Relaxed structures: I4/mmm TiAl3(001) on Cmcm HfTe5(010)

11 cells of TiAl3(001) on 3 of HfTe5(010), with [310] along [100]; the film is strained by +3.8% and −1.2% in the plane and −0.5% along its normal. The learned potential PET-MAD placed the film on the substrate, for up to three pairs of terminations. DFT then relaxed up to 6 Å on each side of the interface, with the rest of the substrate held and the rest of the film rigid, and the same atoms of each slab alone.

The interface (99 Al, 12 Hf, 60 Te and 33 Ti atoms), relaxed in r2SCAN+rVV10:
204
Lattice="-11.9834 0 0 -3.9945 -13.7101 0 0 0 38.4" pbc="T T F"
Te -13.984 -11.668 6.846
Te -9.989 -11.668 6.846
Te -5.995 -11.668 6.846
Te -13.988 -8.912 6.836
Te -9.994 -8.912 6.836
Te -5.999 -8.912 6.836
Te -11.984 -3.416 8.174
Te -7.99 -3.416 8.174
Te -3.995 -3.416 8.174
Hf -11.989 -10.28 8.527
Hf -7.994 -10.28 8.527
Hf -4 -10.28 8.527
Te -9.992 -5.984 8.87
Te -5.997 -5.984 8.87
Te -2.003 -5.984 8.87
Te -9.994 -0.87 8.872
Te -6 -0.87 8.872
Te -2.005 -0.87 8.872
Te -11.986 -12.823 10.069
Te -7.992 -12.823 10.069
Te -3.997 -12.823 10.069
Te -11.991 -7.738 10.067
Te -7.997 -7.738 10.067
Te -4.002 -7.738 10.067
Hf -9.984 -3.427 10.379
Hf -5.989 -3.427 10.379
Hf -1.995 -3.427 10.379
Te -13.985 -10.268 10.719
Te -9.991 -10.268 10.719
Te -5.996 -10.268 10.719
Te -11.983 -4.807 12.062
Te -7.989 -4.807 12.062
Te -3.994 -4.807 12.062
Te -11.983 -2.048 12.062
Te -7.989 -2.048 12.062
Te -3.994 -2.048 12.062
Te -11.983 -11.662 14.169
Te -7.989 -11.662 14.169
Te -3.994 -11.662 14.169
Te -11.983 -8.903 14.169
Te -7.989 -8.903 14.169
Te -3.994 -8.903 14.169
Te -9.963 -3.064 14.814
Te -5.973 -3.627 15.119
Te -2.166 -3.382 15.141
Te -12.946 -6.103 15.391
Hf -13.98 -10.293 15.804
Hf -10.043 -10.263 15.824
Te -11.839 -0.898 15.832
Hf -5.927 -10.427 15.851
Te -3.877 -0.945 15.907
Te -7.85 -0.714 15.878
Te -9.397 -5.752 16.095
Te -4.809 -6.042 16.195
Hf -11.793 -3.814 16.823
Hf -8.075 -3.364 16.964
Te -5.899 -13.056 17.195
Te -14.216 -7.768 17.215
Te -13.931 -12.799 17.27
Te -10.003 -12.748 17.331
Hf -4.071 -3.527 17.341
Te -9.702 -8.133 17.768
Te -3.975 -10.595 18.13
Te -12.081 -10.355 18.19
Te -1.691 -2.521 18.614
Te -7.894 -11.012 18.82
Te -10.053 -2.431 18.794
Te -6.12 -2.088 18.931
Te -6.27 -8.056 18.985
Te -11.549 -5.719 19.108
Te -7.486 -5.138 19.069
Te -3.512 -5.438 19.444
Ti -8.385 -8.918 20.805
Al -13.282 -12.663 21.042
Ti -7.264 -12.619 20.994
Ti -3.665 -11.432 20.96
Ti -12.036 -10.189 20.982
Ti -9.467 -5.11 20.985
Ti -6.896 -0.23 20.977
Al -9.696 -11.43 21.108
Al -5.974 -10.151 21.128
Al -14.369 -8.964 21.081
Al -10.796 -7.691 21.078
Ti -4.681 -7.544 21.109
Ti -13.275 -6.394 21.096
Ti -5.765 -4.018 21.054
Al -0.927 -0.216 21.072
Al -11.889 -3.86 21.221
Ti -2.306 -2.77 21.158
Ti -10.509 -1.419 21.166
Al -4.524 -1.387 21.248
Al -8.163 -2.655 21.281
Al -7.119 -6.476 21.388
Al -3.496 -5.139 21.97
Al -7.841 -10.798 23.139
Al -10.196 -9.555 23.134
Al -15.085 -13.252 23.195
Al -9.114 -13.251 23.189
Al -11.477 -12.029 23.174
Al -5.467 -12.027 23.164
Al -13.825 -10.796 23.158
Al -4.202 -9.561 23.187
Al -6.563 -8.353 23.219
Al -12.551 -8.313 23.17
Al -8.966 -7.082 23.189
Al -11.285 -5.829 23.176
Al -7.673 -4.548 23.236
Al -10.033 -3.303 23.221
Al -12.366 -1.985 23.235
Al -6.384 -2.039 23.235
Al -8.736 -0.768 23.224
Al -2.721 -0.763 23.232
Al -2.92 -7.167 23.32
Al -1.551 -4.466 23.347
Al -5.395 -5.859 23.376
Al -4.046 -3.177 23.367
Ti -13.275 -12.636 25.32
Al -7.293 -12.638 25.326
Ti -9.652 -11.399 25.294
Al -3.657 -11.403 25.317
Al -12.008 -10.159 25.309
Ti -6.029 -10.17 25.301
Ti -14.371 -8.928 25.326
Al -8.391 -8.934 25.315
Ti -10.729 -7.681 25.294
Al -13.081 -6.436 25.345
Ti -7.136 -6.446 25.324
Al -9.477 -5.183 25.329
Ti -3.472 -5.176 25.331
Ti -11.812 -3.919 25.34
Ti -8.21 -2.678 25.316
Al -10.558 -1.411 25.337
Ti -4.572 -1.41 25.333
Al -6.932 -0.173 25.333
Ti -0.935 -0.157 25.328
Al -4.761 -7.697 25.376
Al -5.855 -3.923 25.375
Al -2.188 -2.643 25.383
Al -15.098 -13.272 27.443
Al -9.108 -13.271 27.449
Al -11.467 -12.026 27.443
Al -5.477 -12.025 27.449
Al -13.829 -10.778 27.449
Al -7.835 -10.78 27.443
Al -10.198 -9.532 27.449
Al -4.204 -9.533 27.443
Al -12.556 -8.287 27.443
Al -6.566 -8.286 27.449
Al -8.925 -7.04 27.443
Al -2.935 -7.039 27.449
Al -11.287 -5.793 27.449
Al -5.293 -5.794 27.443
Al -7.656 -4.546 27.449
Al -1.662 -4.548 27.443
Al -10.014 -3.301 27.443
Al -4.024 -3.3 27.449
Al -12.377 -2.054 27.449
Al -6.383 -2.055 27.443
Al -8.745 -0.807 27.449
Al -2.751 -0.809 27.443
Al -13.283 -12.647 29.517
Al -9.652 -11.401 29.517
Al -6.02 -10.155 29.517
Al -14.372 -8.908 29.517
Al -10.741 -7.662 29.517
Al -7.109 -6.415 29.517
Al -3.478 -5.169 29.517
Al -11.83 -3.923 29.517
Al -8.199 -2.676 29.517
Al -4.568 -1.43 29.517
Al -0.936 -0.183 29.517
Ti -7.289 -12.649 29.583
Ti -3.658 -11.402 29.583
Ti -12.01 -10.156 29.583
Ti -8.378 -8.91 29.583
Ti -4.747 -7.663 29.583
Ti -13.099 -6.417 29.583
Ti -9.468 -5.17 29.583
Ti -5.836 -3.924 29.583
Ti -2.205 -2.678 29.583
Ti -10.557 -1.431 29.583
Ti -6.926 -0.185 29.583
Al -15.098 -13.269 31.6
Al -9.107 -13.268 31.601
Al -11.467 -12.023 31.6
Al -5.476 -12.022 31.601
Al -13.828 -10.775 31.601
Al -7.835 -10.776 31.6
Al -10.197 -9.529 31.601
Al -4.204 -9.53 31.6
Al -12.556 -8.284 31.6
Al -6.565 -8.283 31.601
Al -8.925 -7.037 31.6
Al -2.934 -7.036 31.601
Al -11.286 -5.79 31.601
Al -5.294 -5.791 31.6
Al -7.655 -4.543 31.601
Al -1.662 -4.544 31.6
Al -10.014 -3.298 31.6
Al -4.023 -3.297 31.601
Al -12.376 -2.051 31.601
Al -6.383 -2.052 31.6
Al -8.744 -0.804 31.601
Al -2.752 -0.805 31.6

The strained slab of I4/mmm TiAl3(001) alone (99 Al and 33 Ti atoms), relaxed in r2SCAN+rVV10:
132
Lattice="-11.9834 0 0 -3.9945 -13.7101 0 0 0 24" pbc="T T F"
Al -13.278 -12.631 6.718
Al -9.65 -11.395 6.717
Al -6.015 -10.14 6.716
Al -14.371 -8.903 6.715
Al -10.736 -7.65 6.72
Al -7.107 -6.408 6.718
Al -3.475 -5.157 6.72
Al -11.827 -3.91 6.716
Al -8.197 -2.669 6.716
Al -4.564 -1.419 6.716
Al -0.935 -0.179 6.72
Ti -7.283 -12.632 6.786
Ti -3.662 -11.401 6.786
Ti -12.005 -10.14 6.786
Ti -8.381 -8.903 6.786
Ti -4.742 -7.646 6.785
Ti -13.1 -6.408 6.787
Ti -9.466 -5.16 6.785
Ti -5.836 -3.915 6.786
Ti -2.206 -2.669 6.785
Ti -10.552 -1.412 6.786
Ti -6.929 -0.178 6.786
Al -15.096 -13.261 8.861
Al -9.104 -13.261 8.86
Al -11.464 -12.014 8.862
Al -5.473 -12.014 8.861
Al -13.824 -10.768 8.862
Al -7.832 -10.768 8.86
Al -10.193 -9.522 8.861
Al -4.202 -9.521 8.862
Al -12.553 -8.275 8.861
Al -6.562 -8.275 8.861
Al -8.923 -7.029 8.862
Al -2.93 -7.029 8.861
Al -11.283 -5.782 8.86
Al -5.29 -5.782 8.861
Al -7.651 -4.537 8.861
Al -1.66 -4.536 8.861
Al -10.01 -3.289 8.861
Al -4.021 -3.289 8.861
Al -12.372 -2.043 8.861
Al -6.382 -2.043 8.86
Al -8.741 -0.796 8.861
Al -2.749 -0.797 8.862
Ti -13.28 -12.637 11.023
Al -7.288 -12.637 10.967
Ti -9.648 -11.391 11.022
Al -3.657 -11.392 10.968
Al -12.008 -10.144 10.968
Ti -6.017 -10.145 11.022
Ti -14.369 -8.899 11.021
Al -8.378 -8.899 10.967
Ti -10.738 -7.652 11.023
Al -4.746 -7.651 10.968
Al -13.098 -6.406 10.966
Ti -7.106 -6.406 11.022
Al -9.467 -5.16 10.968
Ti -3.475 -5.159 11.023
Ti -11.827 -3.913 11.021
Al -5.836 -3.913 10.967
Ti -8.196 -2.667 11.022
Al -2.204 -2.667 10.968
Al -10.556 -1.419 10.967
Ti -4.565 -1.42 11.021
Al -6.925 -0.174 10.968
Ti -0.933 -0.174 11.023
Al -15.095 -13.261 13.125
Al -9.105 -13.26 13.131
Al -11.463 -12.015 13.125
Al -5.474 -12.014 13.131
Al -13.826 -10.767 13.131
Al -7.832 -10.769 13.125
Al -10.194 -9.521 13.131
Al -4.201 -9.522 13.125
Al -12.553 -8.276 13.125
Al -6.563 -8.274 13.131
Al -8.922 -7.029 13.125
Al -2.932 -7.028 13.131
Al -11.284 -5.782 13.131
Al -5.29 -5.783 13.125
Al -7.652 -4.535 13.131
Al -1.659 -4.537 13.125
Al -10.011 -3.29 13.125
Al -4.021 -3.289 13.131
Al -12.373 -2.042 13.131
Al -6.38 -2.044 13.125
Al -8.742 -0.796 13.131
Al -2.748 -0.798 13.125
Al -13.28 -12.636 15.2
Al -9.648 -11.39 15.2
Al -6.017 -10.143 15.2
Al -14.369 -8.897 15.2
Al -10.738 -7.651 15.2
Al -7.106 -6.404 15.2
Al -3.475 -5.158 15.2
Al -11.827 -3.911 15.2
Al -8.196 -2.665 15.2
Al -4.564 -1.419 15.2
Al -0.933 -0.172 15.2
Ti -7.286 -12.638 15.266
Ti -3.654 -11.391 15.266
Ti -12.006 -10.145 15.266
Ti -8.375 -8.899 15.266
Ti -4.744 -7.652 15.266
Ti -13.096 -6.406 15.266
Ti -9.465 -5.159 15.266
Ti -5.833 -3.913 15.266
Ti -2.202 -2.667 15.266
Ti -10.554 -1.42 15.266
Ti -6.923 -0.174 15.266
Al -15.095 -13.258 17.282
Al -9.104 -13.257 17.283
Al -11.464 -12.012 17.282
Al -5.473 -12.011 17.283
Al -13.825 -10.764 17.283
Al -7.832 -10.765 17.282
Al -10.194 -9.518 17.283
Al -4.201 -9.519 17.282
Al -12.553 -8.272 17.282
Al -6.562 -8.271 17.283
Al -8.922 -7.026 17.282
Al -2.931 -7.025 17.283
Al -11.283 -5.779 17.283
Al -5.29 -5.78 17.282
Al -7.652 -4.532 17.283
Al -1.659 -4.533 17.282
Al -10.011 -3.287 17.282
Al -4.02 -3.286 17.283
Al -12.372 -2.039 17.283
Al -6.38 -2.041 17.282
Al -8.741 -0.793 17.283
Al -2.748 -0.794 17.282

The interface (99 Al, 12 Hf, 60 Te and 33 Ti atoms), relaxed in r2SCAN+rVV10:
204
Lattice="-11.9834 0 0 -3.9945 -13.7101 0 0 0 40.32" pbc="T T F"
Te -13.984 -11.668 7.395
Te -9.989 -11.668 7.395
Te -5.995 -11.668 7.395
Te -13.988 -8.912 7.385
Te -9.994 -8.912 7.385
Te -5.999 -8.912 7.385
Te -11.984 -3.416 8.723
Te -7.99 -3.416 8.723
Te -3.995 -3.416 8.723
Hf -11.989 -10.28 9.076
Hf -7.994 -10.28 9.076
Hf -4 -10.28 9.076
Te -9.992 -5.984 9.419
Te -5.997 -5.984 9.419
Te -2.003 -5.984 9.419
Te -9.994 -0.87 9.421
Te -6 -0.87 9.421
Te -2.005 -0.87 9.421
Te -11.986 -12.823 10.618
Te -7.992 -12.823 10.618
Te -3.997 -12.823 10.618
Te -11.991 -7.738 10.616
Te -7.997 -7.738 10.616
Te -4.002 -7.738 10.616
Hf -9.984 -3.427 10.928
Hf -5.989 -3.427 10.928
Hf -1.995 -3.427 10.928
Te -13.985 -10.268 11.268
Te -9.991 -10.268 11.268
Te -5.996 -10.268 11.268
Te -11.983 -4.807 12.611
Te -7.989 -4.807 12.611
Te -3.994 -4.807 12.611
Te -11.983 -2.048 12.611
Te -7.989 -2.048 12.611
Te -3.994 -2.048 12.611
Te -11.983 -11.662 14.718
Te -7.989 -11.662 14.718
Te -3.994 -11.662 14.718
Te -11.983 -8.903 14.718
Te -7.989 -8.903 14.718
Te -3.994 -8.903 14.718
Te -5.824 -3.35 16.248
Te -2.048 -3.262 16.221
Hf -9.991 -10.273 16.308
Hf -13.975 -10.291 16.359
Hf -5.988 -10.246 16.352
Te -9.928 -3.387 16.375
Te -12.047 -5.921 16.78
Te -4.028 -5.886 16.843
Te -7.981 -5.885 16.897
Te -11.981 -0.766 16.935
Te -7.995 -0.812 16.909
Te -3.999 -0.837 16.903
Te -10.043 -7.825 17.804
Te -14 -7.838 17.895
Te -5.987 -7.765 17.927
Te -10.035 -12.635 17.969
Te -6.033 -12.64 17.984
Te -13.989 -12.685 18.103
Hf -12.171 -3.376 18.332
Hf -7.735 -3.338 18.359
Hf -3.929 -3.349 18.549
Te -11.943 -10.179 18.586
Te -7.976 -10.162 18.592
Te -3.956 -10.217 18.62
Te -1.966 -5.111 19.839
Te -9.926 -2.326 20.011
Te -5.948 -1.664 19.981
Te -1.874 -1.642 20.067
Te -5.875 -5.079 20.291
Te -9.775 -6.056 20.563
Al -5.771 -12.755 22.44
Al -11.758 -12.746 22.423
Al -14.113 -11.521 22.417
Al -8.111 -11.525 22.421
Al -10.471 -10.304 22.429
Al -4.472 -10.276 22.422
Al -12.817 -9.057 22.414
Al -6.837 -9.107 22.435
Al -3.134 -7.843 22.448
Al -5.528 -6.758 22.412
Al -10.278 -4.003 22.407
Al -6.644 -2.752 22.391
Al -12.661 -2.72 22.445
Al -8.996 -1.462 22.444
Al -5.37 -0.23 22.416
Al -9.183 -7.915 22.459
Al -11.608 -6.627 22.507
Al -7.915 -5.316 22.504
Al -1.928 -5.322 22.467
Al -4.302 -4.085 22.491
Al -3.047 -1.488 22.504
Al -11.418 -0.215 22.501
Ti -12.099 -4.645 24.347
Ti -8.46 -3.41 24.337
Ti -13.569 -13.375 24.421
Ti -9.935 -12.134 24.425
Ti -6.294 -10.903 24.436
Ti -14.641 -9.677 24.438
Ti -11.011 -8.441 24.431
Ti -7.366 -7.182 24.378
Ti -3.753 -5.946 24.372
Ti -4.852 -2.188 24.351
Ti -1.218 -0.904 24.442
Al -7.573 -13.367 24.545
Al -3.939 -12.133 24.534
Al -12.293 -10.912 24.5
Al -5.009 -8.453 24.545
Al -9.751 -5.933 24.496
Al -6.098 -4.687 24.517
Al -2.472 -3.413 24.493
Al -10.821 -2.141 24.493
Al -7.19 -0.895 24.488
Al -8.649 -9.687 24.553
Al -13.382 -7.199 24.562
Al -7.933 -5.295 26.546
Al -10.289 -4.043 26.536
Al -6.662 -2.807 26.538
Al -9.017 -1.547 26.547
Al -11.748 -12.764 26.56
Al -5.749 -12.766 26.567
Al -14.104 -11.524 26.567
Al -8.114 -11.525 26.57
Al -10.479 -10.286 26.568
Al -4.477 -10.285 26.572
Al -12.83 -9.049 26.568
Al -6.835 -9.036 26.567
Al -9.196 -7.784 26.553
Al -3.208 -7.796 26.568
Al -11.553 -6.54 26.556
Al -5.571 -6.543 26.552
Al -1.938 -5.29 26.55
Al -4.302 -4.059 26.555
Al -12.653 -2.797 26.552
Al -3.035 -1.563 26.555
Al -11.379 -0.299 26.567
Al -5.398 -0.304 26.556
Al -13.562 -13.396 28.726
Ti -7.568 -13.396 28.661
Ti -3.936 -12.15 28.661
Al -9.93 -12.149 28.726
Ti -12.289 -10.904 28.661
Al -6.299 -10.903 28.726
Al -14.651 -9.657 28.726
Ti -8.657 -9.657 28.661
Al -11.02 -8.41 28.726
Ti -5.026 -8.411 28.661
Ti -13.378 -7.165 28.661
Al -7.388 -7.164 28.726
Ti -9.747 -5.918 28.661
Al -3.757 -5.918 28.726
Al -12.109 -4.671 28.726
Ti -6.115 -4.672 28.661
Al -8.478 -3.425 28.726
Ti -2.484 -3.425 28.661
Ti -10.836 -2.179 28.661
Al -4.846 -2.178 28.726
Ti -7.205 -0.933 28.661
Al -1.215 -0.932 28.726
Al -11.745 -12.77 30.862
Al -5.758 -12.769 30.857
Al -14.11 -11.523 30.857
Al -8.114 -11.524 30.862
Al -10.479 -10.277 30.857
Al -4.483 -10.277 30.862
Al -12.835 -9.031 30.862
Al -6.847 -9.03 30.857
Al -9.204 -7.785 30.862
Al -3.216 -7.784 30.857
Al -11.568 -6.537 30.857
Al -5.572 -6.538 30.862
Al -7.937 -5.291 30.857
Al -1.941 -5.292 30.862
Al -10.293 -4.045 30.862
Al -4.305 -4.045 30.857
Al -12.657 -2.798 30.857
Al -6.662 -2.799 30.862
Al -9.026 -1.552 30.857
Al -3.03 -1.553 30.862
Al -11.382 -0.306 30.862
Al -5.395 -0.306 30.857
Ti -13.561 -13.394 32.895
Ti -9.93 -12.147 32.895
Ti -6.299 -10.901 32.895
Ti -14.651 -9.655 32.895
Ti -11.02 -8.408 32.895
Ti -7.388 -7.162 32.895
Ti -3.757 -5.915 32.895
Ti -12.109 -4.669 32.895
Ti -8.477 -3.423 32.895
Ti -4.846 -2.176 32.895
Ti -1.215 -0.93 32.895
Al -7.569 -13.393 32.999
Al -3.938 -12.146 32.999
Al -12.29 -10.9 32.999
Al -8.659 -9.653 32.999
Al -5.027 -8.407 32.999
Al -13.38 -7.161 32.999
Al -9.748 -5.914 32.999
Al -6.117 -4.668 32.999
Al -2.485 -3.422 32.999
Al -10.837 -2.175 32.999
Al -7.206 -0.929 32.999

The strained slab of I4/mmm TiAl3(001) alone (99 Al and 33 Ti atoms), relaxed in r2SCAN+rVV10:
132
Lattice="-11.9834 0 0 -3.9945 -13.7101 0 0 0 24" pbc="T T F"
Al -11.731 -12.772 6.719
Al -5.739 -12.772 6.717
Al -14.091 -11.526 6.717
Al -8.1 -11.526 6.719
Al -10.459 -10.279 6.717
Al -4.468 -10.279 6.719
Al -12.82 -9.033 6.719
Al -6.829 -9.033 6.717
Al -9.189 -7.786 6.719
Al -3.196 -7.786 6.717
Al -11.549 -6.541 6.717
Al -5.557 -6.541 6.719
Al -7.917 -5.293 6.717
Al -1.926 -5.293 6.719
Al -10.278 -4.048 6.719
Al -4.287 -4.048 6.717
Al -12.638 -2.801 6.717
Al -6.647 -2.801 6.719
Al -9.008 -1.555 6.717
Al -3.016 -1.555 6.719
Al -11.368 -0.308 6.719
Al -5.376 -0.308 6.717
Ti -13.547 -13.396 8.704
Ti -9.915 -12.149 8.704
Ti -6.284 -10.903 8.704
Ti -14.636 -9.656 8.704
Ti -11.005 -8.41 8.704
Ti -7.373 -7.164 8.704
Ti -3.742 -5.918 8.704
Ti -12.094 -4.671 8.704
Ti -8.463 -3.425 8.704
Ti -4.832 -2.178 8.704
Ti -1.2 -0.932 8.704
Al -7.555 -13.396 8.803
Al -3.923 -12.149 8.803
Al -12.276 -10.903 8.803
Al -8.644 -9.656 8.803
Al -5.013 -8.41 8.803
Al -13.365 -7.164 8.803
Al -9.734 -5.917 8.804
Al -6.102 -4.671 8.804
Al -2.471 -3.425 8.803
Al -10.823 -2.178 8.804
Al -7.192 -0.932 8.803
Al -11.732 -12.773 10.847
Al -5.74 -12.773 10.848
Al -14.092 -11.527 10.848
Al -8.1 -11.527 10.847
Al -10.461 -10.28 10.848
Al -4.469 -10.28 10.847
Al -12.821 -9.034 10.847
Al -6.829 -9.034 10.848
Al -9.19 -7.788 10.847
Al -3.198 -7.788 10.848
Al -11.55 -6.541 10.848
Al -5.558 -6.541 10.847
Al -7.919 -5.295 10.848
Al -1.927 -5.295 10.847
Al -10.279 -4.048 10.847
Al -4.287 -4.048 10.848
Al -12.64 -2.802 10.848
Al -6.648 -2.802 10.847
Al -9.008 -1.556 10.848
Al -3.016 -1.556 10.847
Al -11.368 -0.309 10.847
Al -5.377 -0.309 10.848
Ti -7.555 -13.397 12.947
Ti -3.924 -12.151 12.947
Ti -12.276 -10.904 12.947
Ti -8.645 -9.658 12.947
Ti -5.014 -8.412 12.947
Ti -13.366 -7.165 12.947
Ti -9.734 -5.919 12.947
Ti -6.103 -4.673 12.947
Ti -2.472 -3.426 12.947
Ti -10.824 -2.18 12.947
Ti -7.192 -0.933 12.947
Al -13.549 -13.396 13.013
Al -9.918 -12.15 13.013
Al -6.287 -10.904 13.013
Al -14.639 -9.657 13.013
Al -11.007 -8.411 13.013
Al -7.376 -7.165 13.013
Al -3.745 -5.918 13.013
Al -12.097 -4.672 13.013
Al -8.466 -3.425 13.013
Al -4.834 -2.179 13.013
Al -1.203 -0.933 13.013
Al -11.733 -12.771 15.149
Al -5.746 -12.77 15.144
Al -14.098 -11.524 15.144
Al -8.102 -11.524 15.149
Al -10.466 -10.277 15.144
Al -4.471 -10.278 15.149
Al -12.823 -9.032 15.149
Al -6.835 -9.031 15.144
Al -9.191 -7.785 15.149
Al -3.204 -7.785 15.144
Al -11.556 -6.538 15.144
Al -5.56 -6.539 15.149
Al -7.925 -5.292 15.144
Al -1.929 -5.293 15.149
Al -10.281 -4.046 15.149
Al -4.293 -4.045 15.144
Al -12.645 -2.799 15.144
Al -6.649 -2.8 15.149
Al -9.014 -1.553 15.144
Al -3.018 -1.553 15.149
Al -11.37 -0.307 15.149
Al -5.383 -0.306 15.144
Ti -13.549 -13.394 17.182
Ti -9.918 -12.148 17.182
Ti -6.287 -10.902 17.182
Ti -14.639 -9.655 17.182
Ti -11.007 -8.409 17.182
Ti -7.376 -7.162 17.182
Ti -3.745 -5.916 17.182
Ti -12.097 -4.67 17.182
Ti -8.465 -3.423 17.182
Ti -4.834 -2.177 17.182
Ti -1.203 -0.931 17.182
Al -7.557 -13.393 17.286
Al -3.926 -12.147 17.286
Al -12.278 -10.901 17.286
Al -8.646 -9.654 17.286
Al -5.015 -8.408 17.286
Al -13.367 -7.162 17.286
Al -9.736 -5.915 17.286
Al -6.105 -4.669 17.286
Al -2.473 -3.422 17.286
Al -10.825 -2.176 17.286
Al -7.194 -0.93 17.286
